Relaxed point defects in Sb16Se21S3 (P-1)

Each is one defect in a periodic cell, named by the atoms that it adds and removes. Nearby atoms may have rearranged, and its site needn't be the most stable one. Unless it was free, the lattice is the bulk crystal's, which may come from another functional.

Cu in place of one Sb atom (CuS6Sb31Se42), relaxed in r2SCAN+rVV10:
80
Lattice="14.0461 -0.0598 -0.0015 -5.0119 13.1232 -0.0068 4.5357 6.5214 11.9805" pbc="T T T"
Sb 10.315 1.226 0.281
Sb 0.849 7.919 0.302
Sb 3.133 11.124 0.332
S 2.787 1.702 0.445
Se 5.075 4.824 0.648
Se 7.493 8.087 0.701
Se 9.726 11.527 0.677
Cu 11.983 4.995 0.871
Se 10.219 3.541 1.517
Se 0.897 10.309 1.503
Se 3.088 13.521 1.518
Sb 14.14 1.204 1.59
Sb 2.263 4.36 1.569
Se -1.363 7.212 1.587
Sb 4.742 7.577 1.731
Sb 7.062 10.837 1.709
Se 13.626 3.868 2.201
Se 6.647 13.523 2.439
Se 2.104 6.971 2.465
Se 4.417 10.253 2.487
Se 5.752 2.01 3.444
Se 8.029 5.308 3.482
Se -1.477 11.887 3.456
S 10.33 8.561 3.622
Sb 8.367 2.684 4.214
Sb 1.126 12.466 4.215
Sb 10.708 5.94 4.318
Sb 12.826 9.125 4.274
Se -2.827 15.22 4.329
Se 4.448 5.291 4.422
Se 6.777 8.581 4.43
Se 9.038 11.874 4.413
Se 11.082 3.234 5.327
Se 1.563 9.721 5.318
Se 3.891 13.019 5.326
S 13.18 6.558 5.42
Sb 6.707 6.187 5.615
Sb 9.039 9.438 5.612
Sb 11.241 12.781 5.571
Sb -0.585 16.025 5.576
Sb 14.164 3.51 6.331
Sb 2.357 6.772 6.335
Sb 4.532 10.153 6.328
Sb 6.894 13.365 6.324
S 0.405 13.006 6.509
Se 9.715 6.536 6.637
Se 2.494 16.323 6.62
Se 12.041 9.831 6.658
Se 4.556 7.677 7.484
Se 6.838 10.977 7.495
Se 9.17 14.254 7.503
Se 16.411 4.314 7.554
Sb 12.444 7.097 7.721
Sb 0.76 10.417 7.687
Sb 2.906 13.603 7.654
Sb 5.225 16.891 7.731
S 3.281 10.993 8.344
Se 15.075 7.659 8.449
Se 5.573 14.253 8.461
Se 7.843 17.535 8.467
Se 6.918 6.054 9.44
Se 9.202 9.332 9.428
Se 11.628 12.572 9.517
Se -0.21 15.784 9.544
Sb 6.567 8.726 10.153
Sb 8.785 11.988 10.24
Sb 11.274 15.178 10.253
Sb -0.743 18.617 10.287
Se 10.506 6.027 10.392
Se 12.703 9.26 10.429
Se 3.25 15.951 10.45
Se 15.267 12.404 10.979
Se 6.106 11.495 11.139
Se 3.82 8.197 11.154
Se 8.43 14.716 11.338
S 10.812 17.879 11.425
Sb 10.447 8.417 11.585
Sb 3.23 18.374 11.577
Sb 12.736 11.6 11.748
Sb 15.134 15.033 11.789

Cu in place of one Sb atom (CuS6Sb31Se42, charge -1, atomic moments summing to 0.8 μB), relaxed in r2SCAN+rVV10:
80
Lattice="14.0461 -0.0598 -0.0015 -5.0119 13.1232 -0.0068 4.5357 6.5214 11.9805" pbc="T T T"
Sb 10.285 1.265 0.329
Sb 3.125 11.118 0.338
S 2.816 1.669 0.445
Sb 0.781 7.916 0.353
Se 5.149 4.813 0.614
Se 9.744 11.437 0.646
Se 7.512 8.066 0.673
Cu 12.006 4.966 0.857
Se 0.897 10.314 1.517
Se 3.071 13.498 1.532
Sb 14.167 1.181 1.635
Se 10.181 3.546 1.563
Sb 2.276 4.326 1.616
Se -1.397 7.231 1.627
Sb 4.743 7.553 1.714
Sb 7.076 10.821 1.691
Se 13.676 3.818 2.201
Se 6.653 13.512 2.45
Se 2.105 6.954 2.477
Se 4.425 10.228 2.477
Se 5.73 2.034 3.443
Se 8.012 5.335 3.496
Se -1.495 11.922 3.459
S 10.317 8.583 3.638
Sb 8.372 2.715 4.204
Sb 1.107 12.494 4.212
Sb 10.692 5.965 4.307
Sb 12.815 9.13 4.266
Se 4.452 5.312 4.446
Se 6.773 8.601 4.439
Se 9.034 11.884 4.432
Se -2.835 15.239 4.369
Se 11.061 3.258 5.321
Se 1.564 9.749 5.332
Se 3.881 13.033 5.337
S 13.161 6.588 5.418
Sb 6.7 6.216 5.641
Sb 9.025 9.459 5.634
Sb 11.245 12.782 5.591
Sb -0.566 16.035 5.593
Sb 14.182 3.511 6.313
Sb 2.343 6.8 6.338
Sb 4.504 10.185 6.328
Sb 6.874 13.385 6.326
S 0.383 13.035 6.507
Se 9.714 6.552 6.639
Se 2.476 16.349 6.618
Se 12.027 9.855 6.66
Se 4.537 7.704 7.492
Se 6.818 11.003 7.503
Se 9.15 14.276 7.513
Se 16.394 4.343 7.566
Sb 12.434 7.119 7.728
Sb 0.741 10.439 7.698
Sb 2.895 13.638 7.661
Sb 5.222 16.917 7.735
S 3.269 11.017 8.345
Se 7.835 17.554 8.45
Se 15.065 7.682 8.456
Se 5.562 14.274 8.465
Se 6.922 6.042 9.43
Se 9.196 9.313 9.427
Se 11.633 12.561 9.466
Se -0.212 15.77 9.491
Sb 6.541 8.72 10.181
Sb 8.806 11.974 10.233
Sb 11.272 15.158 10.231
Sb -0.732 18.586 10.28
Se 10.504 6.014 10.403
Se 12.713 9.24 10.443
Se 3.262 15.929 10.453
Se 15.306 12.363 10.891
Se 3.844 8.156 11.188
Se 6.145 11.467 11.172
Se 8.441 14.693 11.328
S 10.829 17.859 11.413
Sb 10.433 8.423 11.585
Sb 3.211 18.363 11.571
Sb 12.775 11.618 11.701
Sb 15.116 14.975 11.732

Cu in place of one Sb atom (CuS6Sb31Se42, charge +2), loosely relaxed in r2SCAN+rVV10:
80
Lattice="14.0461 -0.0598 -0.0015 -5.0119 13.1232 -0.0068 4.5357 6.5214 11.9805" pbc="T T T"
Sb -1.507 4.654 0.319
Sb 10.322 1.248 0.354
Sb 0.707 7.936 0.382
Sb 2.937 11.176 0.36
S 2.707 1.762 0.58
Se 5.141 4.849 0.64
Se 7.317 8.124 0.684
Se 9.652 11.406 0.659
Se 10.26 3.674 1.457
Se -1.569 7.05 1.533
Se 2.988 13.585 1.522
Se 0.7 10.368 1.561
Sb 14.197 1.037 1.715
Sb 2.358 4.267 1.696
Sb 6.957 10.849 1.721
Sb 4.622 7.66 1.772
Se 13.799 3.684 2.503
Se 4.313 10.299 2.504
Se 6.573 13.528 2.5
Se 1.913 7.045 2.586
Se 5.802 2.133 3.447
Se 8.118 5.492 3.465
S 10.389 8.699 3.694
Sb 8.406 2.877 4.148
Se 12.421 9.565 4.237
Sb 1.315 12.647 4.221
Sb 10.749 6.028 4.321
Cu 0.365 8.03 4.294
Se 6.882 8.669 4.387
Se 9.114 11.945 4.412
Se -2.703 15.1 4.363
Se 4.559 5.354 4.484
Se 1.692 9.81 5.235
Se 3.775 13.136 5.205
Se 11.102 3.272 5.332
S 13.373 6.373 5.508
Sb -0.466 16.044 5.637
Sb 6.803 6.27 5.668
Sb 8.92 9.622 5.749
Sb 10.915 13.045 5.958
Sb 14.087 3.782 6.264
Sb 2.519 6.832 6.322
Sb 4.583 10.152 6.254
Sb 6.803 13.422 6.301
S 0.392 13.068 6.461
Se 12.152 9.768 6.592
Se 2.494 16.455 6.559
Se 9.85 6.594 6.689
Se 16.39 4.407 7.515
Se 4.687 7.8 7.507
Se 6.871 11.017 7.477
Se 9.068 14.305 7.479
Sb 0.844 10.42 7.63
Sb 2.822 13.674 7.622
Sb 12.594 7.184 7.74
Sb 5.243 16.995 7.732
S 3.311 11.104 8.249
Se 5.5 14.249 8.424
Se 15.223 7.745 8.454
Se 7.846 17.471 8.506
Se 6.855 6.124 9.498
Se 9.097 9.339 9.451
Se 11.388 12.658 9.451
Se -0.421 15.925 9.482
Sb 6.476 8.77 10.265
Se 12.65 9.302 10.342
Sb 8.809 12.006 10.262
Se 14.989 12.582 10.343
Sb 11.024 15.343 10.3
Sb -0.789 18.577 10.285
Se 10.448 6.024 10.388
Se 3.15 15.95 10.415
Se 3.754 8.207 11.341
Se 6.025 11.536 11.356
Se 8.269 14.742 11.39
S 10.713 17.916 11.433
Sb 12.725 11.701 11.543
Sb 10.442 8.47 11.572
Sb 14.981 14.956 11.607
Sb 3.199 18.334 11.598

Cu in place of one Sb atom (CuS6Sb31Se42, charge +4), loosely relaxed in r2SCAN+rVV10:
80
Lattice="14.0461 -0.0598 -0.0015 -5.0119 13.1232 -0.0068 4.5357 6.5214 11.9805" pbc="T T T"
Sb 3.046 11.301 0.312
Sb 10.403 1.372 0.391
Sb 0.842 8.03 0.363
Sb -1.313 4.706 0.504
S 2.813 1.858 0.609
Se 5.26 4.942 0.663
Se 7.357 8.23 0.724
Se 9.721 11.537 0.698
Se 10.37 3.784 1.517
Se 0.835 10.453 1.512
Se 3.061 13.685 1.527
Sb 2.532 4.341 1.647
Sb 4.723 7.805 1.735
Sb 14.275 1.134 1.756
Se -1.325 7.267 1.793
Sb 7.043 10.966 1.764
Se 4.399 10.399 2.482
Se 6.656 13.632 2.538
Se 13.977 3.768 2.634
Se 1.995 7.111 2.613
Se 5.74 2.066 3.474
Se 8.065 5.405 3.495
S 10.211 8.579 3.682
Cu -0.046 7.978 3.836
Sb 8.342 2.772 4.166
Se 12.174 9.511 4.233
Sb 1.264 12.609 4.161
Sb 10.64 5.875 4.353
Se 6.755 8.561 4.399
Se -2.749 14.987 4.401
Se 4.498 5.244 4.465
Se 9.063 11.855 4.466
Se 1.486 9.551 5.093
Se 3.716 13.032 5.165
Se 11.042 3.19 5.334
S 13.394 6.272 5.492
Sb 6.699 6.171 5.697
Sb -0.578 15.99 5.676
Sb 8.79 9.533 5.786
Sb 10.85 12.964 6.043
Sb 4.541 10.015 6.203
Sb 14.06 3.689 6.274
Sb 2.407 6.76 6.321
Sb 6.729 13.348 6.312
S 0.333 12.914 6.415
Se 11.981 9.668 6.566
Se 2.47 16.346 6.594
Se 9.793 6.485 6.715
Se 16.374 4.29 7.502
Se 4.607 7.699 7.498
Sb 0.726 10.273 7.51
Se 6.753 10.912 7.47
Se 8.977 14.216 7.528
Sb 2.72 13.514 7.59
Sb 12.569 6.985 7.726
Sb 5.117 16.886 7.723
S 3.178 10.952 8.161
Se 5.412 14.153 8.422
Se 15.169 7.626 8.468
Se 7.8 17.422 8.502
Se 6.935 6.215 9.539
Se 9.202 9.418 9.465
Se 11.491 12.773 9.479
Se -0.385 16.059 9.555
Sb 6.599 8.873 10.279
Se 12.761 9.393 10.344
Sb 8.955 12.071 10.264
Sb 11.041 15.481 10.341
Sb -0.717 18.717 10.331
Se 10.536 6.119 10.393
Se 15.133 12.69 10.389
Se 3.227 16.016 10.441
Se 3.812 8.439 11.407
Se 6.1 11.619 11.353
Se 8.298 14.835 11.372
S 10.803 18.033 11.465
Sb 10.57 8.544 11.604
Sb 12.868 11.772 11.552
Sb 15.044 15.069 11.608
Sb 3.309 18.404 11.622

Cu in place of one Sb atom (CuS6Sb31Se42, charge +1, atomic moments summing to 0.7 μB), relaxed in r2SCAN+rVV10:
80
Lattice="14.0461 -0.0598 -0.0015 -5.0119 13.1232 -0.0068 4.5357 6.5214 11.9805" pbc="T T T"
Sb 3.258 10.993 0.199
Sb 10.478 1.325 0.319
Sb -1.424 4.692 0.372
Sb 0.751 8.018 0.361
Se 5.106 4.694 0.621
Se 7.495 8.12 0.604
Se 9.763 11.506 0.621
S 2.734 1.855 0.694
Se 0.928 10.415 1.449
Se 10.287 3.668 1.519
Se 3.155 13.479 1.452
Se -1.471 7.107 1.575
Sb 4.688 7.477 1.588
Sb 14.338 1.082 1.734
Sb 7.031 10.861 1.684
Sb 2.319 4.417 1.861
Se 4.421 10.214 2.417
Se 2.096 7.106 2.521
Se 6.644 13.517 2.474
Se 13.78 3.72 2.608
Se -1.521 11.746 3.449
Se 5.712 1.905 3.465
Se 7.999 5.239 3.47
S 10.287 8.46 3.616
Sb 8.333 2.592 4.213
Sb 1.097 12.36 4.221
Sb 10.644 5.847 4.309
Sb 12.801 9.022 4.284
Se 4.427 5.211 4.411
Se 6.715 8.519 4.401
Se 8.972 11.762 4.403
Se -2.864 15.096 4.386
Se 1.523 9.633 5.324
Se 3.83 12.932 5.309
Se 11.033 3.128 5.364
S 13.206 6.372 5.465
Sb 6.687 6.121 5.609
Sb 8.972 9.338 5.585
Sb 11.205 12.63 5.561
Sb -0.621 15.956 5.583
Sb 2.291 6.756 6.344
Sb 14.041 3.468 6.426
Sb 4.554 10.044 6.368
Sb 6.769 13.231 6.369
S 0.333 12.899 6.503
Se 9.681 6.438 6.644
Se 2.443 16.257 6.603
Se 12.015 9.706 6.669
Se 16.347 4.269 7.531
Se 4.531 7.607 7.51
Se 9.099 14.052 7.474
Se 6.809 10.858 7.589
Sb 2.835 13.494 7.644
Sb 12.428 6.993 7.721
Sb 0.703 10.333 7.685
Sb 5.109 16.79 7.737
S 3.232 10.929 8.352
Se 15.048 7.58 8.482
Se 5.482 14.155 8.497
Se 7.758 17.418 8.545
Se 11.662 12.741 9.328
Se 6.957 6.271 9.488
Se -0.201 16.026 9.459
Cu 9.284 12.962 9.661
Sb 4.454 5.557 10.2
Sb 11.279 15.384 10.205
Se 10.456 6.198 10.306
Se 12.721 9.299 10.392
Se 9.076 10.703 10.366
Se 15.013 12.623 10.448
Sb 6.496 9.152 10.492
Se 3.244 16.027 10.478
Se 8.341 14.625 11.214
Se 3.874 8.305 11.331
S 10.758 17.939 11.417
Se 5.92 11.631 11.489
Sb 12.704 11.752 11.576
Sb 3.221 18.459 11.585
Sb 15.044 15.023 11.674
Sb 10.899 8.202 11.899

Cu in place of one Sb atom (CuS6Sb31Se42, charge +3, atomic moments summing to 0.7 μB), relaxed in r2SCAN+rVV10:
80
Lattice="14.0461 -0.0598 -0.0015 -5.0119 13.1232 -0.0068 4.5357 6.5214 11.9805" pbc="T T T"
Sb 3.049 11.293 0.33
Sb 10.406 1.367 0.382
Sb 0.853 8.022 0.378
Sb -1.335 4.727 0.497
S 2.813 1.843 0.589
Se 5.249 4.947 0.658
Se 7.399 8.24 0.704
Se 9.733 11.534 0.678
Se 10.359 3.778 1.513
Se 0.828 10.449 1.523
Se 3.064 13.684 1.527
Sb 14.285 1.137 1.749
Sb 2.533 4.344 1.686
Se -1.348 7.244 1.749
Sb 4.751 7.791 1.762
Sb 7.045 10.973 1.752
Se 4.404 10.404 2.49
Se 6.657 13.634 2.53
Se 13.955 3.764 2.623
Se 2.031 7.107 2.598
Se 5.738 2.043 3.469
Se 8.052 5.399 3.489
S 10.204 8.596 3.678
Cu -0.053 7.926 3.862
Sb 8.338 2.764 4.17
Se 12.19 9.521 4.22
Sb 1.27 12.572 4.191
Sb 10.63 5.894 4.332
Se 6.756 8.564 4.402
Se -2.75 14.982 4.4
Se 4.501 5.238 4.472
Se 9.053 11.862 4.462
Se 1.486 9.567 5.119
Se 3.718 13.031 5.193
Se 11.035 3.195 5.336
S 13.376 6.263 5.509
Sb 6.703 6.173 5.695
Sb -0.557 15.97 5.668
Sb 8.801 9.53 5.774
Sb 10.847 12.958 6.035
Sb 4.518 10.027 6.214
Sb 14.052 3.683 6.275
Sb 2.401 6.762 6.322
Sb 6.729 13.348 6.313
S 0.332 12.929 6.431
Se 11.994 9.668 6.569
Se 2.451 16.352 6.585
Se 9.784 6.488 6.699
Se 16.357 4.302 7.504
Se 4.6 7.702 7.495
Sb 0.717 10.278 7.524
Se 6.745 10.916 7.467
Se 8.979 14.211 7.526
Sb 2.731 13.518 7.619
Sb 12.543 7.013 7.732
Sb 5.127 16.885 7.73
S 3.177 10.962 8.186
Se 5.419 14.154 8.432
Se 15.158 7.635 8.464
Se 7.789 17.412 8.499
Se 6.938 6.214 9.518
Se 9.197 9.429 9.456
Se 11.496 12.777 9.477
Se -0.353 16.059 9.519
Sb 6.592 8.884 10.275
Sb 8.94 12.094 10.267
Sb 11.078 15.483 10.328
Sb -0.698 18.723 10.309
Se 10.533 6.119 10.39
Se 12.753 9.395 10.353
Se 15.124 12.689 10.407
Se 3.238 16.013 10.445
Se 3.823 8.401 11.396
Se 6.123 11.611 11.376
Se 8.344 14.839 11.389
S 10.801 18.033 11.458
Sb 10.55 8.547 11.59
Sb 12.847 11.78 11.558
Sb 15.033 15.086 11.604
Sb 3.296 18.408 11.609

Fe in place of one Sb atom (FeS6Sb31Se42, charge -1, atomic moments summing to 3.7 μB), loosely relaxed in r2SCAN+rVV10:
80
Lattice="14.0461 -0.0598 -0.0015 -5.0119 13.1232 -0.0068 4.5357 6.5214 11.9805" pbc="T T T"
Sb 10.335 1.275 0.345
Sb -1.443 4.62 0.332
Sb 3.104 11.142 0.32
Sb 0.855 7.849 0.382
S 2.795 1.682 0.539
Se 5.202 4.854 0.599
Se 9.739 11.39 0.64
Se 7.464 8.118 0.658
Se 10.377 3.659 1.538
Se 0.885 10.302 1.515
Se -1.439 7.006 1.563
Se 3.104 13.525 1.555
Sb 14.289 1.019 1.716
Sb 2.465 4.251 1.696
Sb 7.036 10.84 1.729
Sb 4.731 7.607 1.758
Se 13.899 3.674 2.501
Se 2.121 6.95 2.519
Se 4.391 10.263 2.495
Se 6.661 13.508 2.487
Se 5.759 2.025 3.427
Se 8.017 5.315 3.423
Se -1.449 11.642 3.561
S 10.524 8.603 3.691
Sb 8.336 2.711 4.183
Sb 1.071 12.331 4.201
Sb 10.803 6.118 4.283
Se 6.78 8.589 4.397
Se 9.049 11.853 4.436
Se -2.782 15.184 4.353
Se 4.412 5.33 4.453
Fe 12.661 9.259 4.777
Se 1.256 9.718 5.244
Se 11.148 3.196 5.347
Se 3.92 12.996 5.306
S 13.107 6.84 5.378
Sb 6.736 6.191 5.549
Sb -0.54 16.026 5.54
Sb 9.087 9.417 5.597
Sb 11.279 12.703 5.572
Sb 14.143 3.537 6.35
Sb 4.524 10.136 6.324
Sb 6.784 13.42 6.33
Sb 2.344 6.81 6.38
S 0.397 13.025 6.489
Se 9.707 6.526 6.62
Se 2.507 16.332 6.592
Se 11.828 9.969 6.951
Se 4.538 7.694 7.536
Se 6.762 10.954 7.498
Se 9.138 14.286 7.479
Se 16.402 4.373 7.58
Sb 2.894 13.569 7.609
Sb 12.37 7.22 7.721
Sb 0.624 10.463 7.66
Sb 5.254 16.886 7.707
S 3.191 10.983 8.296
Se 7.839 17.619 8.445
Se 15.016 7.722 8.465
Se 5.56 14.238 8.52
Se 6.939 6.075 9.489
Se 9.186 9.3 9.478
Se 11.497 12.633 9.463
Se -0.299 15.898 9.476
Sb 6.556 8.743 10.242
Sb 8.882 11.981 10.203
Sb 11.131 15.298 10.27
Sb -0.697 18.561 10.254
Se 10.503 6.034 10.425
Se 15.032 12.558 10.42
Se 12.726 9.281 10.522
Se 3.24 15.918 10.454
Se 3.862 8.167 11.326
Se 6.144 11.479 11.317
Se 8.392 14.706 11.352
S 10.808 17.896 11.433
Sb 12.749 11.734 11.64
Sb 15.047 14.963 11.639
Sb 3.246 18.31 11.623
Sb 10.471 8.436 11.659

Fe in place of one Sb atom (FeS6Sb31Se42, charge +1, atomic moments summing to 3.6 μB), loosely relaxed in r2SCAN+rVV10:
80
Lattice="14.0461 -0.0598 -0.0015 -5.0119 13.1232 -0.0068 4.5357 6.5214 11.9805" pbc="T T T"
Sb -1.447 4.635 0.344
Sb 3.082 11.144 0.329
Sb 10.333 1.27 0.35
Sb 0.831 7.865 0.408
S 2.789 1.683 0.541
Se 5.201 4.85 0.606
Se 9.775 11.36 0.622
Se 7.48 8.106 0.656
Se 10.364 3.664 1.528
Se 0.87 10.313 1.533
Se -1.452 7.015 1.58
Se 3.085 13.532 1.551
Sb 14.278 1.024 1.695
Sb 2.473 4.26 1.683
Sb 4.725 7.593 1.745
Sb 7.025 10.842 1.717
Se 13.906 3.656 2.497
Se 2.129 6.948 2.526
Se 4.405 10.26 2.487
Se 6.653 13.503 2.488
Se 5.77 2.018 3.435
Se 8.047 5.324 3.441
Se -1.5 11.5 3.705
S 10.634 8.704 3.81
Sb 8.368 2.694 4.156
Sb 1.066 12.367 4.24
Sb 10.742 6.107 4.334
Se 6.845 8.594 4.404
Se -2.747 15.107 4.351
Se 4.455 5.309 4.469
Se 9.011 11.874 4.464
Fe 12.65 9.25 4.861
Se 1.092 9.693 5.197
Se 11.136 3.258 5.31
Se 3.868 12.996 5.269
S 13.088 6.98 5.365
Sb 6.778 6.183 5.593
Sb -0.506 15.999 5.572
Sb 9.025 9.484 5.697
Sb 11.162 12.756 5.699
Sb 14.181 3.554 6.287
Sb 2.438 6.744 6.322
Sb 4.533 10.086 6.271
Sb 6.752 13.433 6.275
S 0.38 13.044 6.522
Se 2.523 16.323 6.577
Se 9.695 6.563 6.67
Se 11.823 9.954 6.98
Se 9.116 14.314 7.44
Se 4.574 7.689 7.522
Se 6.715 10.965 7.464
Se 16.419 4.352 7.551
Sb 2.855 13.595 7.595
Sb 0.661 10.445 7.703
Sb 5.235 16.914 7.7
Sb 12.408 7.2 7.788
S 3.168 10.944 8.233
Se 15.05 7.714 8.418
Se 7.866 17.631 8.391
Se 5.557 14.268 8.462
Se -0.292 15.889 9.438
Se 6.948 6.078 9.46
Se 9.184 9.302 9.471
Se 11.487 12.625 9.454
Sb 6.558 8.741 10.248
Sb 8.885 11.978 10.215
Sb 11.139 15.29 10.28
Sb -0.689 18.548 10.26
Se 10.535 6.028 10.411
Se 15.047 12.528 10.4
Se 3.261 15.914 10.441
Se 12.736 9.267 10.511
Se 3.855 8.16 11.309
Se 6.137 11.476 11.313
Se 8.404 14.708 11.344
S 10.82 17.889 11.416
Sb 10.482 8.423 11.642
Sb 12.766 11.731 11.619
Sb 15.041 14.97 11.595
Sb 3.237 18.315 11.584

Fe in place of one Sb atom (FeS6Sb31Se42, charge +3, atomic moments summing to 2.1 μB), loosely relaxed in r2SCAN+rVV10:
80
Lattice="14.0461 -0.0598 -0.0015 -5.0119 13.1232 -0.0068 4.5357 6.5214 11.9805" pbc="T T T"
Sb 10.298 1.301 0.312
Sb -1.472 4.66 0.325
Sb 3.04 11.173 0.299
Sb 0.806 7.883 0.384
S 2.802 1.681 0.553
Se 5.212 4.862 0.626
Se 9.817 11.321 0.64
Se 7.515 8.085 0.674
Se 10.361 3.666 1.536
Se 0.868 10.311 1.549
Sb 2.487 4.262 1.641
Se -1.444 7.017 1.604
Se 3.081 13.547 1.553
Sb 14.267 1.033 1.66
Sb 4.708 7.607 1.701
Sb 7.001 10.858 1.685
Se 6.638 13.501 2.444
Se 13.91 3.642 2.464
Se 2.14 6.952 2.498
Se 4.409 10.281 2.454
Se 5.757 2.013 3.441
Se 8.038 5.33 3.45
Se -1.518 11.462 3.771
S 10.659 8.728 3.907
Sb 8.356 2.697 4.163
Sb 1.019 12.356 4.279
Sb 10.709 6.128 4.39
Se 6.837 8.595 4.4
Se 8.991 11.877 4.432
Se -2.765 15.122 4.353
Se 4.457 5.306 4.479
Fe 12.643 9.239 4.869
Se 1.04 9.686 5.226
Se 11.125 3.271 5.304
Se 3.868 12.997 5.268
S 13.074 7.008 5.372
Sb 6.801 6.176 5.62
Sb -0.493 15.983 5.588
Sb 8.899 9.557 5.749
Sb 11.059 12.834 5.739
Sb 4.533 10.055 6.242
Sb 6.688 13.465 6.233
Sb 14.221 3.557 6.254
Sb 2.513 6.689 6.274
S 0.375 13.048 6.559
Se 2.508 16.328 6.587
Se 9.669 6.576 6.718
Se 11.863 9.936 6.893
Se 6.709 10.962 7.438
Se 9.11 14.333 7.433
Se 4.587 7.689 7.526
Se 16.428 4.341 7.559
Sb 2.842 13.597 7.586
Sb 5.219 16.924 7.692
Sb 12.473 7.133 7.828
Sb 0.716 10.413 7.757
S 3.184 10.931 8.23
Se 15.076 7.69 8.41
Se 7.881 17.615 8.383
Se 5.569 14.272 8.457
Se -0.275 15.872 9.445
Se 6.977 6.077 9.472
Se 9.206 9.315 9.473
Se 11.494 12.599 9.46
Sb 8.894 11.976 10.228
Sb 6.576 8.732 10.259
Sb 11.166 15.285 10.309
Sb -0.654 18.526 10.282
Se 10.549 6.026 10.414
Se 15.052 12.521 10.396
Se 3.266 15.913 10.435
Se 12.737 9.269 10.485
Se 3.864 8.162 11.263
Se 6.128 11.479 11.278
Se 8.4 14.727 11.3
S 10.836 17.876 11.363
Sb 12.787 11.718 11.633
Sb 15.054 14.964 11.62
Sb 3.251 18.301 11.612
Sb 10.507 8.41 11.654

Fe in place of one Sb atom (FeS6Sb31Se42, charge -3, atomic moments summing to 2.4 μB), loosely relaxed in r2SCAN+rVV10:
80
Lattice="14.0461 -0.0598 -0.0015 -5.0119 13.1232 -0.0068 4.5357 6.5214 11.9805" pbc="T T T"
Sb 10.258 1.239 0.25
Sb 0.829 7.958 0.263
Sb 3.147 11.123 0.338
S 2.968 1.568 0.412
Se 5.168 4.826 0.627
Se 7.532 8.068 0.682
Se 9.756 11.428 0.658
Fe 11.748 5.205 1.475
Se 0.954 10.285 1.522
Se 3.117 13.477 1.544
Se 10.032 3.477 1.589
Sb 14.133 1.199 1.724
Sb 2.251 4.356 1.701
Se -1.327 7.444 1.665
Sb 4.788 7.53 1.72
Sb 7.115 10.808 1.704
Se 13.679 3.826 2.368
Se 6.652 13.53 2.439
Se 2.106 6.953 2.459
Se 4.46 10.222 2.48
Se 5.711 2.022 3.425
Se 7.994 5.285 3.431
Se -1.506 11.928 3.429
S 10.341 8.564 3.558
Sb 10.727 5.84 3.843
Sb 8.395 2.664 4.188
Sb 1.055 12.497 4.222
Sb 12.82 9.061 4.269
Se 6.802 8.557 4.43
Se 9.033 11.854 4.441
Se -2.851 15.245 4.397
Se 4.469 5.309 4.452
Se 11.041 3.243 5.263
Se 1.584 9.738 5.343
Se 3.884 13.002 5.346
S 13.16 6.59 5.36
Sb 6.784 6.177 5.629
Sb 9.101 9.345 5.605
Sb 11.241 12.752 5.566
Sb -0.571 16.034 5.577
Sb 14.153 3.517 6.317
Sb 6.833 13.387 6.338
Sb 2.309 6.832 6.374
Sb 4.531 10.154 6.359
S 0.345 13.045 6.495
Se 2.451 16.34 6.605
Se 11.986 9.871 6.654
Se 9.607 6.611 6.789
Se 4.566 7.679 7.502
Se 6.835 10.978 7.515
Se 9.12 14.286 7.523
Se 16.358 4.348 7.576
Sb 12.249 7.119 7.601
Sb 5.128 17.079 7.611
Sb 0.764 10.391 7.718
Sb 2.943 13.634 7.683
S 3.276 11.001 8.369
Se 7.761 17.593 8.4
Se 15.044 7.695 8.467
Se 5.527 14.289 8.453
Se 6.91 5.999 9.442
Se 9.243 9.344 9.424
Se 11.627 12.553 9.462
Se -0.205 15.79 9.466
Sb 6.607 8.687 10.202
Sb 11.303 15.136 10.216
Sb 8.807 11.976 10.257
Sb -0.745 18.611 10.315
Se 12.742 9.237 10.433
Se 3.286 15.913 10.443
Se 10.516 6.024 10.481
Se 15.342 12.348 11.001
Se 3.901 8.168 11.234
Se 6.163 11.421 11.216
Se 8.487 14.693 11.341
S 10.851 17.852 11.436
Sb 10.409 8.456 11.617
Sb 3.188 18.391 11.606
Sb 12.823 11.611 11.701
Sb 15.119 14.965 11.69
